Relaxed structures: Fm-3m K2Te(111) on R-3m Ba3V2O8(0001)

1 cell of K2Te(111) on 1 of Ba3V2O8(0001), with [1-10] along [1-210]; the film is strained by +0.0% and +0.0% in the plane and +0.0% along its normal. The learned potential PET-MAD placed the film on the substrate, for up to three pairs of terminations. DFT then relaxed up to 6 Å on each side of the interface, with the rest of the substrate held and the rest of the film rigid, and the same atoms of each slab alone.

The interface (9 Ba, 8 K, 24 O, 4 Te and 6 V atoms), relaxed in r2SCAN+rVV10:
51
Lattice="5.7508 0 0 -2.8754 4.9803 0 0 0 51.2" pbc="T T F"
Ba -2.87 4.979 6.644
O 2.853 0.064 7.093
O 4.268 2.442 7.103
O 1.503 2.477 7.107
V 2.876 1.658 7.694
O 2.874 4.974 9.111
Ba 0.001 3.327 9.184
O 2.877 1.642 9.406
V 0 0 10.821
O 0 1.615 11.388
O -1.476 4.173 11.388
O 1.476 4.173 11.388
Ba 2.875 1.66 11.962
Ba 0 3.32 13.594
O 1.399 0.808 14.168
O 4.352 0.808 14.168
O 2.875 3.365 14.168
V 0 0 14.751
O 0 3.32 16.196
Ba 2.875 1.66 16.326
O 0 0 16.455
V 0 3.32 17.9
O -1.399 2.512 18.483
O 1.399 2.512 18.483
O 0 4.936 18.483
Ba 0 0 19.058
Ba 2.875 1.66 20.689
O 0 1.705 21.263
O -1.399 4.128 21.263
O 1.399 4.128 21.263
V 0 3.32 21.829
O 2.872 1.657 23.317
Ba 0.003 0.002 23.451
O -0.002 3.319 23.526
V 2.875 1.659 25.023
O 1.484 0.861 25.619
O 4.263 0.853 25.616
O 2.881 3.264 25.616
Ba 0 3.32 26.048
K -2.874 4.977 27.84
Te 0.003 3.314 29.445
K 2.878 1.653 30.54
K -0.001 3.31 32.919
Te 2.875 1.65 34.093
K 2.875 4.97 35.267
K 2.875 1.65 37.615
Te 2.875 4.97 38.789
K -0.001 3.31 39.963
K -2.868 4.979 42.297
Te -0.001 3.31 43.511
K 2.874 1.652 44.617

The strained slab of Fm-3m K2Te(111) alone (8 K and 4 Te atoms), relaxed in r2SCAN+rVV10:
12
Lattice="5.7508 0 0 -2.8754 4.9803 0 0 0 30.24" pbc="T T F"
K 2.876 4.961 6.957
Te 0.002 3.307 8.053
K 2.88 1.643 9.266
K -0.005 3.301 11.585
Te 2.871 1.641 12.76
K 2.871 4.961 13.934
K 2.871 1.641 16.282
Te 2.871 4.961 17.456
K -0.005 3.301 18.63
K 2.879 4.97 20.964
Te -0.005 3.302 22.177
K 2.87 1.644 23.283
